Relaxed structures from a DFT study of the Rh2Si-terminated MnP-type RhSi(101) / 7.7 Cl atoms per nm² / Rh2Si-terminated MnP-type RhSi(101) junction

They can include metastable forms and reference structures, such as a clean host or a free molecule. Learned potentials proposed many of the starting structures, and made any amorphous part.

The stack (Cl6Rh72Si72), relaxed in r2SCAN under constraints:
150
Lattice="8.9985 0 0 -3.1828 8.7059 0 0 0 40" pbc="T T F"
Rh 1.142 2.062 6.517
Rh 5.627 2.057 6.5
Rh 0.081 4.964 6.517
Rh 4.566 4.959 6.5
Rh -0.98 7.866 6.517
Rh 3.505 7.861 6.5
Si 7.887 2.883 6.746
Si 6.826 5.785 6.746
Si 5.765 8.687 6.746
Si 3.404 1.244 7.222
Si 2.343 4.146 7.222
Si 1.282 7.048 7.222
Si 5.704 0.441 8.284
Si 4.643 3.342 8.284
Si 3.582 6.244 8.284
Si 0.16 1.703 8.76
Si -0.901 4.605 8.76
Si -1.962 7.507 8.76
Rh 2.42 2.53 9.007
Rh 6.906 2.525 8.989
Rh 1.36 5.432 9.007
Rh 5.845 5.427 8.989
Rh 0.299 8.334 9.007
Rh 4.784 8.329 8.989
Rh 1.105 0.404 10.685
Rh 5.619 0.409 10.702
Rh 0.044 3.306 10.685
Rh 4.558 3.311 10.702
Rh -1.017 6.208 10.685
Rh 3.497 6.213 10.702
Si 3.365 1.23 10.931
Si 2.305 4.132 10.931
Si 1.244 7.034 10.931
Si 6.82 2.493 11.407
Si 5.759 5.395 11.407
Si 4.698 8.297 11.407
Si 0.127 1.69 12.46
Si -0.936 4.594 12.46
Si -1.996 7.495 12.465
Si 4.634 0.046 12.945
Si 3.574 2.953 12.948
Si 2.508 5.855 12.946
Rh 2.384 0.869 13.181
Rh 6.903 0.873 13.177
Rh 1.317 3.771 13.184
Rh 5.84 3.782 13.176
Rh 0.253 6.676 13.189
Rh 4.777 6.686 13.178
Rh 4.543 1.652 14.846
Rh 3.465 4.569 14.845
Rh 0.039 1.647 14.861
Rh -1.034 4.565 14.858
Rh -2.091 7.461 14.872
Rh 2.4 7.455 14.853
Si 6.796 2.472 15.109
Si 5.715 5.391 15.114
Si 4.649 8.28 15.116
Si 2.309 0.849 15.618
Si 1.241 3.734 15.625
Si 0.161 6.647 15.659
Si 4.617 0.052 16.667
Si 3.582 2.95 16.659
Si 2.481 5.841 16.674
Si 6.989 4.209 17.045
Si 8.11 1.27 17.087
Si 5.923 7.136 17.081
Rh 1.344 2.127 17.318
Rh 5.842 2.106 17.313
Rh 0.261 4.997 17.321
Rh 4.739 5.036 17.316
Rh 3.661 7.929 17.34
Rh -0.81 7.983 17.341
Cl 1.04 3.678 19.345
Cl 2.471 0.792 19.378
Cl -0.904 6.26 19.355
Cl 6.285 2.251 19.695
Cl 4.342 4.832 19.705
Cl 2.91 7.718 19.672
Rh 6.191 0.527 21.709
Rh 1.721 0.581 21.71
Rh 0.643 3.474 21.734
Rh 5.12 3.513 21.73
Rh -0.46 6.404 21.738
Rh 4.038 6.383 21.733
Si 8.457 1.374 21.969
Si 7.391 4.301 22.006
Si 6.27 7.24 21.963
Si 2.9 2.669 22.376
Si 1.799 5.56 22.391
Si 0.765 8.459 22.384
Si 5.221 1.863 23.391
Si 4.14 4.776 23.425
Si 3.073 7.661 23.432
Si 0.732 0.23 23.934
Si -0.334 3.119 23.937
Si -1.415 6.038 23.941
Rh 7.472 1.049 24.179
Rh 2.982 1.055 24.197
Rh 1.917 3.941 24.205
Rh 6.416 3.945 24.192
Rh 0.838 6.858 24.204
Rh 5.343 6.863 24.189
Rh 0.604 1.824 25.872
Rh 5.128 1.835 25.861
Rh -0.458 4.728 25.875
Rh 4.064 4.739 25.867
Rh -1.522 7.637 25.873
Rh 2.998 7.641 25.869
Si 2.874 2.655 26.104
Si 1.808 5.558 26.102
Si 0.747 8.464 26.105
Si 7.378 1.015 26.585
Si 6.317 3.917 26.59
Si 5.255 6.821 26.59
Si 0.684 0.213 27.643
Si -0.377 3.115 27.643
Si -1.438 6.017 27.643
Si 4.138 1.476 28.119
Si 3.077 4.378 28.119
Si 2.016 7.28 28.119
Rh 1.885 2.297 28.348
Rh 0.824 5.199 28.348
Rh -0.237 8.101 28.348
Rh 6.398 2.302 28.366
Rh 5.337 5.204 28.366
Rh 4.277 8.106 28.366
Rh 5.083 0.177 30.043
Rh 4.022 3.079 30.043
Rh 2.961 5.981 30.043
Rh 0.598 0.182 30.061
Rh -0.463 3.084 30.061
Rh -1.524 5.986 30.061
Si 7.343 1.003 30.29
Si 6.282 3.905 30.29
Si 5.222 6.807 30.29
Si 1.799 2.266 30.766
Si 0.738 5.168 30.766
Si -0.323 8.07 30.766
Si 4.1 1.462 31.828
Si 3.039 4.364 31.828
Si 1.978 7.266 31.828
Si 7.554 2.725 32.304
Si 6.493 5.627 32.304
Si 5.432 8.529 32.304
Rh 6.362 0.644 32.533
Rh 5.301 3.546 32.533
Rh 4.24 6.448 32.533
Rh 1.877 0.649 32.55
Rh 0.816 3.551 32.55
Rh -0.245 6.453 32.55

The stack (Cl6Rh72Si72), relaxed in r2SCAN under constraints:
150
Lattice="8.9985 0 0 -3.1828 8.7059 0 0 0 40" pbc="T T F"
Rh 1.142 2.062 6.517
Rh 5.627 2.057 6.5
Rh 0.081 4.964 6.517
Rh 4.566 4.959 6.5
Rh -0.98 7.866 6.517
Rh 3.505 7.861 6.5
Si 7.887 2.883 6.746
Si 6.826 5.785 6.746
Si 5.765 8.687 6.746
Si 3.404 1.244 7.222
Si 2.343 4.146 7.222
Si 1.282 7.048 7.222
Si 5.704 0.441 8.284
Si 4.643 3.342 8.284
Si 3.582 6.244 8.284
Si 0.16 1.703 8.76
Si -0.901 4.605 8.76
Si -1.962 7.507 8.76
Rh 2.42 2.53 9.007
Rh 6.906 2.525 8.989
Rh 1.36 5.432 9.007
Rh 5.845 5.427 8.989
Rh 0.299 8.334 9.007
Rh 4.784 8.329 8.989
Rh 1.105 0.404 10.685
Rh 5.619 0.409 10.702
Rh 0.044 3.306 10.685
Rh 4.558 3.311 10.702
Rh -1.017 6.208 10.685
Rh 3.497 6.213 10.702
Si 3.365 1.23 10.931
Si 2.305 4.132 10.931
Si 1.244 7.034 10.931
Si 6.82 2.493 11.407
Si 5.759 5.395 11.407
Si 4.698 8.297 11.407
Si 0.126 1.69 12.459
Si -0.933 4.594 12.459
Si -1.996 7.496 12.46
Si 4.631 0.051 12.948
Si 3.576 2.949 12.949
Si 2.508 5.854 12.954
Rh 2.382 0.873 13.187
Rh 6.897 0.88 13.177
Rh 1.324 3.769 13.183
Rh 5.842 3.776 13.177
Rh 0.255 6.676 13.187
Rh 4.774 6.682 13.176
Rh 0.037 1.65 14.858
Rh 4.53 1.652 14.865
Rh 3.479 4.548 14.854
Rh -1.022 4.557 14.855
Rh -2.097 7.469 14.856
Rh 2.39 7.472 14.854
Si 6.781 2.477 15.109
Si 5.729 5.383 15.103
Si 4.646 8.281 15.103
Si 2.292 0.848 15.646
Si 1.254 3.736 15.62
Si 0.17 6.644 15.647
Si 4.595 0.053 16.701
Si 3.574 2.942 16.694
Si 2.505 5.843 16.664
Si 5.921 7.122 17.049
Si 8.074 1.283 17.052
Si 7.024 4.208 17.052
Rh 5.829 2.12 17.333
Rh 1.307 2.152 17.338
Rh 0.277 4.999 17.319
Rh 4.773 5.032 17.314
Rh -0.819 7.931 17.326
Rh 3.668 7.932 17.32
Cl 1.184 0.512 19.405
Cl 1.348 3.747 19.352
Cl -0.481 6.399 19.354
Cl 6.369 2.263 19.714
Cl 4.924 5.119 19.731
Cl 3.051 7.735 19.675
Rh 1.846 0.687 21.743
Rh 6.364 0.712 21.739
Rh 0.836 3.574 21.748
Rh 5.327 3.585 21.758
Rh -0.274 6.51 21.761
Rh 4.233 6.486 21.754
Si 3.095 2.737 21.994
Si 1.975 5.676 22.03
Si 0.919 8.6 22.003
Si -0.392 1.516 22.396
Si -1.43 4.415 22.404
Si -2.534 7.308 22.392
Si 5.223 5.206 23.44
Si 4.156 8.114 23.431
Si 6.298 2.306 23.45
Si 2.827 1.042 23.965
Si 1.785 3.939 23.961
Si 0.702 6.855 23.965
Rh 0.575 0.217 24.221
Rh 5.084 0.217 24.211
Rh -0.467 3.118 24.219
Rh 4.027 3.117 24.215
Rh -1.549 6.034 24.223
Rh 2.951 6.032 24.219
Rh 1.893 2.341 25.897
Rh 6.374 2.336 25.89
Rh 0.828 5.246 25.898
Rh 5.306 5.238 25.888
Rh 4.245 8.142 25.888
Rh -0.233 8.151 25.897
Si -0.375 1.514 26.127
Si -1.437 4.419 26.122
Si -2.501 7.32 26.128
Si 5.176 0.256 26.612
Si 4.117 3.157 26.614
Si 3.053 6.059 26.615
Si 2.872 1.058 27.667
Si 1.811 3.96 27.667
Si 0.75 6.862 27.667
Si 7.355 2.697 28.143
Si 6.294 5.599 28.143
Si 5.233 8.501 28.143
Rh 0.609 1.876 28.372
Rh 5.095 1.87 28.389
Rh -0.452 4.778 28.372
Rh 4.034 4.772 28.389
Rh -1.512 7.679 28.372
Rh 2.973 7.674 28.389
Rh 2.957 1.089 30.084
Rh 7.471 1.094 30.067
Rh 1.896 3.991 30.084
Rh 6.41 3.996 30.067
Rh 0.835 6.893 30.084
Rh 5.349 6.898 30.067
Si 5.21 0.268 30.313
Si 4.15 3.17 30.313
Si 3.089 6.072 30.313
Si 0.695 1.907 30.789
Si -0.366 4.809 30.789
Si -1.427 7.711 30.789
Si 7.393 2.711 31.852
Si 6.332 5.613 31.852
Si 5.271 8.515 31.852
Si 3.939 1.448 32.327
Si 2.878 4.35 32.327
Si 1.817 7.252 32.327
Rh 1.678 0.621 32.574
Rh 6.192 0.627 32.556
Rh 0.617 3.523 32.574
Rh 5.131 3.529 32.556
Rh -0.444 6.425 32.574
Rh 4.07 6.431 32.556

The stack (Cl6Rh72Si72), relaxed in r2SCAN under constraints:
150
Lattice="8.9985 0 0 -3.1828 8.7059 0 0 0 40" pbc="T T F"
Rh 1.142 2.062 6.517
Rh 5.627 2.057 6.5
Rh 0.081 4.964 6.517
Rh 4.566 4.959 6.5
Rh -0.98 7.866 6.517
Rh 3.505 7.861 6.5
Si 7.887 2.883 6.746
Si 6.826 5.785 6.746
Si 5.765 8.687 6.746
Si 3.404 1.244 7.222
Si 2.343 4.146 7.222
Si 1.282 7.048 7.222
Si 5.704 0.441 8.284
Si 4.643 3.342 8.284
Si 3.582 6.244 8.284
Si 0.16 1.703 8.76
Si -0.901 4.605 8.76
Si -1.962 7.507 8.76
Rh 2.42 2.53 9.007
Rh 6.906 2.525 8.989
Rh 1.36 5.432 9.007
Rh 5.845 5.427 8.989
Rh 0.299 8.334 9.007
Rh 4.784 8.329 8.989
Rh 1.105 0.404 10.685
Rh 5.619 0.409 10.702
Rh 0.044 3.306 10.685
Rh 4.558 3.311 10.702
Rh -1.017 6.208 10.685
Rh 3.497 6.213 10.702
Si 3.365 1.23 10.931
Si 2.305 4.132 10.931
Si 1.244 7.034 10.931
Si 6.82 2.493 11.407
Si 5.759 5.395 11.407
Si 4.698 8.297 11.407
Si 0.126 1.691 12.461
Si -0.935 4.594 12.462
Si -1.997 7.494 12.465
Si 4.637 0.05 12.946
Si 3.572 2.954 12.945
Si 2.509 5.85 12.946
Rh 2.382 0.869 13.181
Rh 6.906 0.876 13.177
Rh 1.315 3.77 13.189
Rh 5.84 3.786 13.176
Rh 0.256 6.677 13.183
Rh 4.779 6.68 13.178
Rh 4.539 1.666 14.843
Rh 2.411 7.456 14.843
Rh 0.035 1.655 14.864
Rh -1.032 4.562 14.863
Rh 3.461 4.555 14.851
Rh -2.092 7.458 14.87
Si 6.792 2.486 15.113
Si 5.709 5.389 15.121
Si 4.662 8.27 15.118
Si 2.31 0.837 15.613
Si 0.177 6.659 15.627
Si 1.229 3.73 15.653
Si 4.632 0.061 16.661
Si 3.565 2.936 16.672
Si 2.487 5.841 16.665
Si 8.078 1.267 17.059
Si 6.987 4.247 17.063
Si 5.956 7.108 17.113
Rh 1.348 2.083 17.33
Rh 5.83 2.143 17.31
Rh 4.73 5.023 17.337
Rh 0.254 5.058 17.318
Rh 3.669 7.91 17.326
Rh -0.786 7.956 17.32
Cl 0.323 3.394 19.342
Cl -0.024 6.564 19.349
Cl 2.362 0.932 19.381
Cl 6.031 2.253 19.71
Cl 3.995 4.716 19.669
Cl 3.223 7.794 19.704
Rh 1.635 0.626 21.715
Rh 6.111 0.594 21.734
Rh 0.534 3.508 21.741
Rh 5.017 3.567 21.721
Rh -0.485 6.445 21.724
Rh 3.969 6.398 21.731
Si 6.226 7.247 21.939
Si 8.376 1.403 21.989
Si 7.285 4.383 21.992
Si 2.799 2.714 22.38
Si 1.734 5.589 22.39
Si 0.696 8.515 22.386
Si 5.136 1.92 23.399
Si 4.055 4.812 23.439
Si 3.006 7.697 23.424
Si 0.656 0.261 23.931
Si -0.427 3.164 23.938
Si -1.479 6.085 23.933
Rh 2.904 1.095 24.201
Rh 7.398 1.088 24.189
Rh 1.826 3.984 24.209
Rh 6.33 3.995 24.188
Rh 0.772 6.9 24.208
Rh 5.275 6.897 24.182
Rh 0.526 1.864 25.875
Rh 5.051 1.881 25.863
Rh -0.54 4.774 25.875
Rh 3.983 4.781 25.871
Rh -1.597 7.675 25.873
Rh 2.927 7.679 25.868
Si 2.794 2.696 26.106
Si 1.729 5.6 26.105
Si 0.674 8.506 26.105
Si 7.301 1.056 26.589
Si 6.239 3.959 26.59
Si 5.18 6.862 26.587
Si 0.607 0.255 27.645
Si -0.454 3.157 27.645
Si -1.515 6.059 27.645
Si 4.061 1.518 28.12
Si 3 4.42 28.12
Si 1.939 7.322 28.12
Rh 1.808 2.339 28.349
Rh 0.747 5.241 28.349
Rh -0.314 8.143 28.349
Rh 6.322 2.344 28.367
Rh 5.261 5.246 28.367
Rh 4.2 8.148 28.367
Rh 5.006 0.218 30.045
Rh 3.945 3.12 30.045
Rh 2.884 6.022 30.045
Rh 0.521 0.223 30.062
Rh -0.54 3.125 30.062
Rh -1.601 6.027 30.062
Si 7.267 1.045 30.291
Si 6.206 3.947 30.291
Si 5.145 6.849 30.291
Si 1.722 2.308 30.767
Si 0.662 5.21 30.767
Si -0.399 8.111 30.767
Si 4.023 1.504 31.829
Si 2.962 4.406 31.829
Si 1.901 7.308 31.829
Si 7.477 2.767 32.305
Si 6.417 5.669 32.305
Si 5.356 8.571 32.305
Rh 6.285 0.686 32.534
Rh 5.224 3.588 32.534
Rh 4.163 6.49 32.534
Rh 1.8 0.691 32.551
Rh 0.739 3.593 32.551
Rh -0.322 6.495 32.551

The stack (Cl6Rh72Si72), relaxed in r2SCAN under constraints:
150
Lattice="8.9985 0 0 -3.1828 8.7059 0 0 0 40" pbc="T T F"
Rh 1.142 2.062 6.517
Rh 5.627 2.057 6.5
Rh 0.081 4.964 6.517
Rh 4.566 4.959 6.5
Rh -0.98 7.866 6.517
Rh 3.505 7.861 6.5
Si 7.887 2.883 6.746
Si 6.826 5.785 6.746
Si 5.765 8.687 6.746
Si 3.404 1.244 7.222
Si 2.343 4.146 7.222
Si 1.282 7.048 7.222
Si 5.704 0.441 8.284
Si 4.643 3.342 8.284
Si 3.582 6.244 8.284
Si 0.16 1.703 8.76
Si -0.901 4.605 8.76
Si -1.962 7.507 8.76
Rh 2.42 2.53 9.007
Rh 6.906 2.525 8.989
Rh 1.36 5.432 9.007
Rh 5.845 5.427 8.989
Rh 0.299 8.334 9.007
Rh 4.784 8.329 8.989
Rh 1.105 0.404 10.685
Rh 5.619 0.409 10.702
Rh 0.044 3.306 10.685
Rh 4.558 3.311 10.702
Rh -1.017 6.208 10.685
Rh 3.497 6.213 10.702
Si 3.365 1.23 10.931
Si 2.305 4.132 10.931
Si 1.244 7.034 10.931
Si 6.82 2.493 11.407
Si 5.759 5.395 11.407
Si 4.698 8.297 11.407
Si 0.121 1.686 12.465
Si -0.937 4.596 12.466
Si -1.998 7.493 12.467
Si 4.634 0.046 12.947
Si 3.577 2.953 12.938
Si 2.51 5.856 12.947
Rh 2.378 0.87 13.17
Rh 6.904 0.876 13.186
Rh 1.319 3.768 13.174
Rh 5.846 3.785 13.182
Rh 0.255 6.677 13.184
Rh 4.779 6.682 13.178
Rh 4.524 1.663 14.826
Rh 3.468 4.552 14.842
Rh 0.049 1.656 14.873
Rh -1.008 4.567 14.873
Rh -2.106 7.464 14.873
Rh 2.401 7.453 14.851
Si 6.79 2.487 15.125
Si 5.729 5.383 15.127
Si 4.654 8.282 15.131
Si 2.293 0.861 15.599
Si 1.248 3.724 15.601
Si 0.167 6.634 15.652
Si 4.609 0.063 16.644
Si 3.533 2.93 16.667
Si 2.479 5.821 16.665
Si 8.065 1.304 17.124
Si 7.019 4.213 17.111
Si 5.927 7.11 17.109
Rh 5.77 2.134 17.276
Rh 4.76 5.019 17.316
Rh 3.649 7.921 17.317
Rh -0.806 7.991 17.288
Rh 1.257 2.196 17.425
Rh 0.288 4.874 17.415
Cl 2.378 0.971 19.316
Si 0.503 3.457 19.281
Cl 0.022 6.529 19.252
Cl 3.904 4.665 19.595
Cl 3.026 7.779 19.642
Cl 6.083 2.275 19.659
Cl 6.162 7.205 20.842
Rh 0.41 3.457 21.578
Rh -0.533 6.349 21.645
Rh 6.018 0.526 21.68
Rh 1.541 0.651 21.652
Rh 4.912 3.545 21.665
Rh 3.747 6.31 21.655
Si 8.254 1.417 21.932
Si 7.205 4.28 21.911
Si 2.681 2.678 22.243
Si 1.627 5.513 22.26
Si 0.592 8.473 22.382
Si 5.039 1.891 23.312
Si 3.934 4.777 23.384
Si 2.912 7.628 23.373
Si 0.584 0.164 23.819
Si -1.581 6.1 23.821
Si -0.562 3.113 23.918
Rh 7.334 0.963 24.109
Rh 2.784 1.091 24.13
Rh 1.711 3.931 24.133
Rh 6.211 4.046 24.104
Rh 0.689 6.818 24.13
Rh 5.15 6.84 24.171
Rh 0.429 1.794 25.799
Rh 4.971 1.857 25.774
Rh 3.887 4.701 25.809
Rh -0.647 4.757 25.798
Rh -1.684 7.637 25.797
Rh 2.806 7.655 25.808
Si 2.68 2.648 26.03
Si 1.638 5.55 26.032
Si 0.568 8.473 26.013
Si 7.207 1.011 26.513
Si 6.151 3.926 26.513
Si 5.073 6.815 26.508
Si 0.512 0.213 27.57
Si -0.549 3.115 27.57
Si -1.61 6.017 27.57
Si 3.966 1.476 28.046
Si 2.905 4.378 28.046
Si 1.844 7.28 28.046
Rh 1.713 2.297 28.275
Rh 6.226 2.303 28.292
Rh 0.652 5.199 28.275
Rh 5.165 5.205 28.292
Rh -0.409 8.101 28.275
Rh 4.104 8.107 28.292
Rh 0.426 0.182 29.988
Rh 4.911 0.177 29.97
Rh -0.635 3.084 29.988
Rh 3.85 3.079 29.97
Rh -1.696 5.986 29.988
Rh 2.789 5.981 29.97
Si 7.171 1.003 30.217
Si 6.11 3.905 30.217
Si 5.049 6.807 30.217
Si 1.627 2.266 30.693
Si 0.566 5.168 30.693
Si -0.495 8.07 30.693
Si 3.928 1.462 31.755
Si 2.867 4.364 31.755
Si 1.806 7.266 31.755
Si 7.382 2.725 32.231
Si 6.321 5.627 32.231
Si 5.26 8.529 32.231
Rh 1.705 0.65 32.477
Rh 6.19 0.644 32.46
Rh 5.129 3.546 32.46
Rh 0.644 3.552 32.477
Rh 4.068 6.448 32.46
Rh -0.417 6.454 32.477

The stack (Cl6Rh74Si74), relaxed in r2SCAN under constraints:
154
Lattice="8.9985 0 0 -3.1828 8.7059 0 0 0 40" pbc="T T F"
Rh 1.142 2.062 6.517
Rh 5.627 2.057 6.5
Rh 0.081 4.964 6.517
Rh 4.566 4.959 6.5
Rh -0.98 7.866 6.517
Rh 3.505 7.861 6.5
Si 7.887 2.883 6.746
Si 6.826 5.785 6.746
Si 5.765 8.687 6.746
Si 3.404 1.244 7.222
Si 2.343 4.146 7.222
Si 1.282 7.048 7.222
Si 5.704 0.441 8.284
Si 4.643 3.342 8.284
Si 3.582 6.244 8.284
Si 0.16 1.703 8.76
Si -0.901 4.605 8.76
Si -1.962 7.507 8.76
Rh 2.42 2.53 9.007
Rh 6.906 2.525 8.989
Rh 1.36 5.432 9.007
Rh 5.845 5.427 8.989
Rh 0.299 8.334 9.007
Rh 4.784 8.329 8.989
Rh 1.105 0.404 10.685
Rh 5.619 0.409 10.702
Rh 0.044 3.306 10.685
Rh 4.558 3.311 10.702
Rh -1.017 6.208 10.685
Rh 3.497 6.213 10.702
Si 3.365 1.23 10.931
Si 2.305 4.132 10.931
Si 1.244 7.034 10.931
Si 6.82 2.493 11.407
Si 5.759 5.395 11.407
Si 4.698 8.297 11.407
Si 0.124 1.688 12.476
Si -0.938 4.591 12.458
Si -2.002 7.494 12.467
Si 4.637 0.036 12.94
Si 3.572 2.952 12.939
Si 2.501 5.864 12.934
Rh 2.38 0.87 13.179
Rh 6.91 0.871 13.189
Rh 1.314 3.764 13.179
Rh 5.842 3.776 13.174
Rh 0.239 6.676 13.191
Rh 4.781 6.698 13.178
Rh 4.546 1.637 14.824
Rh 3.475 4.601 14.806
Rh 2.391 7.441 14.849
Rh 0.049 1.64 14.913
Rh -1.029 4.548 14.861
Rh -2.102 7.492 14.892
Si 6.796 2.471 15.116
Si 5.739 5.391 15.097
Si 4.632 8.284 15.132
Si 2.308 0.859 15.601
Si 1.256 3.744 15.598
Si 0.177 6.644 15.65
Si 4.594 0.054 16.641
Si 3.588 2.972 16.565
Si 2.489 5.801 16.668
Si 7.011 4.204 17.069
Si 5.927 7.077 17.085
Si 8.074 1.348 17.162
Rh 5.824 2.112 17.295
Rh 0.268 4.988 17.297
Rh 4.767 5.02 17.28
Rh 3.623 7.907 17.317
Rh -0.766 7.999 17.329
Rh 1.409 2.171 17.357
Rh 0.086 0.033 18.803
Cl 2.746 2.617 19.333
Cl 2.312 7.362 19.422
Cl 0.051 4.352 19.764
Cl -1.037 7.769 19.806
Cl 5.966 2.074 19.925
Cl 4.865 5.391 19.925
Si 0.689 2.151 19.985
Si 4.357 7.639 20.118
Rh 7.929 1.151 21.114
Rh 5.656 1.899 22.375
Rh 1.214 2.002 22.376
Rh 0.139 4.818 22.398
Rh 4.633 4.871 22.374
Rh 3.569 7.657 22.394
Rh -0.897 7.773 22.372
Si 3.431 1.163 22.648
Si 2.42 4.047 22.611
Si 1.322 6.892 22.632
Si 5.821 8.625 22.941
Si 7.945 2.731 23.021
Si 6.884 5.682 22.977
Si 6.651 0.622 24.1
Si 5.588 3.548 24.062
Si 4.564 6.448 24.11
Si 2.164 2.312 24.626
Si 1.076 5.182 24.595
Si 0.03 8.095 24.584
Rh -1.194 4.355 24.824
Rh 3.348 4.397 24.847
Rh -2.246 7.286 24.819
Rh -0.103 1.454 24.862
Rh 4.409 1.465 24.855
Rh 2.274 7.257 24.86
Rh 2.265 0.681 26.527
Rh 6.74 0.679 26.539
Rh 1.195 3.596 26.525
Rh 5.68 3.589 26.522
Rh 0.13 6.488 26.523
Rh 4.63 6.484 26.534
Si 6.874 5.667 26.745
Si 7.928 2.761 26.758
Si 5.814 8.565 26.762
Si 3.426 4.405 27.249
Si 4.486 1.502 27.252
Si 2.359 7.303 27.253
Si 2.181 2.304 28.302
Si 1.12 5.206 28.302
Si 0.059 8.108 28.302
Si 7.725 1.041 28.778
Si 6.664 3.943 28.778
Si 5.603 6.845 28.778
Rh 0.979 0.22 29.007
Rh 5.465 0.214 29.024
Rh -0.081 3.122 29.007
Rh 4.404 3.116 29.024
Rh -1.142 6.024 29.007
Rh 3.343 6.018 29.024
Rh 2.266 2.335 30.719
Rh 6.78 2.34 30.702
Rh 1.205 5.237 30.719
Rh 5.719 5.242 30.702
Rh 0.145 8.139 30.719
Rh 4.658 8.144 30.702
Si 4.52 1.514 30.948
Si 3.459 4.416 30.948
Si 2.398 7.318 30.948
Si 1.065 0.251 31.424
Si 0.004 3.153 31.424
Si -1.057 6.055 31.424
Si 7.763 1.055 32.486
Si 6.702 3.957 32.486
Si 5.641 6.859 32.486
Si 3.248 2.694 32.962
Si 2.187 5.596 32.962
Si 1.126 8.498 32.962
Rh 0.987 1.867 33.209
Rh 5.501 1.873 33.191
Rh -0.074 4.769 33.209
Rh 4.44 4.775 33.191
Rh -1.134 7.671 33.209
Rh 3.379 7.677 33.191

The stack (Cl6Rh72Si72), relaxed in r2SCAN under constraints:
150
Lattice="8.9985 0 0 -3.1828 8.7059 0 0 0 40" pbc="T T F"
Rh 1.142 2.062 6.517
Rh 5.627 2.057 6.5
Rh 0.081 4.964 6.517
Rh 4.566 4.959 6.5
Rh -0.98 7.866 6.517
Rh 3.505 7.861 6.5
Si 7.887 2.883 6.746
Si 6.826 5.785 6.746
Si 5.765 8.687 6.746
Si 3.404 1.244 7.222
Si 2.343 4.146 7.222
Si 1.282 7.048 7.222
Si 5.704 0.441 8.284
Si 4.643 3.342 8.284
Si 3.582 6.244 8.284
Si 0.16 1.703 8.76
Si -0.901 4.605 8.76
Si -1.962 7.507 8.76
Rh 2.42 2.53 9.007
Rh 6.906 2.525 8.989
Rh 1.36 5.432 9.007
Rh 5.845 5.427 8.989
Rh 0.299 8.334 9.007
Rh 4.784 8.329 8.989
Rh 1.105 0.404 10.685
Rh 5.619 0.409 10.702
Rh 0.044 3.306 10.685
Rh 4.558 3.311 10.702
Rh -1.017 6.208 10.685
Rh 3.497 6.213 10.702
Si 3.365 1.23 10.931
Si 2.305 4.132 10.931
Si 1.244 7.034 10.931
Si 6.82 2.493 11.407
Si 5.759 5.395 11.407
Si 4.698 8.297 11.407
Si 0.127 1.691 12.464
Si -0.934 4.593 12.462
Si -1.999 7.495 12.459
Si 4.634 0.049 12.943
Si 2.506 5.855 12.948
Si 3.574 2.949 12.951
Rh 2.383 0.869 13.182
Rh 6.904 0.879 13.18
Rh 1.32 3.77 13.184
Rh 5.84 3.776 13.18
Rh 0.253 6.677 13.184
Rh 4.774 6.683 13.176
Rh 3.462 4.563 14.847
Rh 4.538 1.637 14.856
Rh 0.041 1.661 14.871
Rh -1.025 4.56 14.863
Rh -2.099 7.467 14.858
Rh 2.392 7.468 14.853
Si 6.792 2.476 15.125
Si 5.72 5.38 15.105
Si 4.647 8.287 15.114
Si 2.299 0.828 15.63
Si 1.237 3.73 15.641
Si 0.164 6.642 15.637
Si 3.571 2.933 16.646
Si 4.592 0.046 16.7
Si 2.479 5.847 16.656
Si 8.122 1.258 17.1
Si 7.007 4.241 17.078
Si 5.918 7.11 17.066
Rh 1.355 2.105 17.343
Rh 5.843 2.115 17.311
Rh 0.262 5.014 17.331
Rh 4.732 5.021 17.313
Rh -0.823 7.912 17.327
Rh 3.666 7.921 17.332
Cl 2.109 1.649 19.61
Cl 6.61 2.362 19.61
Cl 0.81 4.555 19.61
Cl 4.2 4.678 19.61
Cl -1.11 7.121 19.61
Cl 2.827 7.734 19.61
Rh 1.354 2.107 21.877
Rh 5.842 2.117 21.909
Rh 0.261 5.016 21.889
Rh 4.732 5.023 21.907
Rh -0.823 7.914 21.893
Rh 3.666 7.923 21.889
Si 8.121 1.26 22.12
Si 7.006 4.243 22.143
Si 5.917 7.113 22.154
Si 4.592 0.048 22.52
Si 3.57 2.935 22.574
Si 2.478 5.85 22.564
Si 2.298 0.831 23.591
Si 1.236 3.733 23.579
Si 0.163 6.645 23.583
Si 6.791 2.478 24.095
Si 5.719 5.383 24.115
Si 4.646 8.29 24.107
Rh 0.04 1.664 24.35
Rh 4.537 1.64 24.365
Rh -1.025 4.563 24.357
Rh 3.461 4.566 24.373
Rh -2.1 7.47 24.363
Rh 2.391 7.471 24.368
Rh 2.382 0.872 26.038
Rh 6.903 0.882 26.04
Rh 1.319 3.773 26.036
Rh 5.839 3.779 26.04
Rh 0.252 6.68 26.037
Rh 4.773 6.686 26.045
Si 4.633 0.052 26.277
Si 3.573 2.952 26.27
Si 2.505 5.858 26.272
Si 0.126 1.694 26.756
Si -0.935 4.596 26.758
Si -2 7.498 26.761
Si 6.819 2.496 27.813
Si 5.758 5.398 27.813
Si 4.697 8.3 27.813
Si 3.364 1.234 28.289
Si 2.304 4.135 28.289
Si 1.243 7.037 28.289
Rh 1.104 0.407 28.536
Rh 5.618 0.412 28.518
Rh 0.043 3.309 28.536
Rh 4.557 3.314 28.518
Rh -1.018 6.211 28.536
Rh 3.496 6.216 28.518
Rh 2.42 2.533 30.214
Rh 6.905 2.528 30.231
Rh 1.359 5.435 30.214
Rh 5.844 5.43 30.231
Rh 0.298 8.337 30.214
Rh 4.783 8.332 30.231
Si 0.159 1.707 30.46
Si -0.902 4.609 30.46
Si -1.963 7.511 30.46
Si 5.703 0.444 30.936
Si 4.642 3.346 30.936
Si 3.581 6.248 30.936
Si 3.403 1.248 31.998
Si 2.342 4.149 31.998
Si 1.281 7.051 31.998
Si 7.886 2.887 32.474
Si 6.825 5.788 32.474
Si 5.764 8.69 32.474
Rh 1.141 2.065 32.703
Rh 5.626 2.06 32.72
Rh 0.08 4.967 32.703
Rh 4.565 4.962 32.72
Rh -0.981 7.869 32.703
Rh 3.504 7.864 32.72
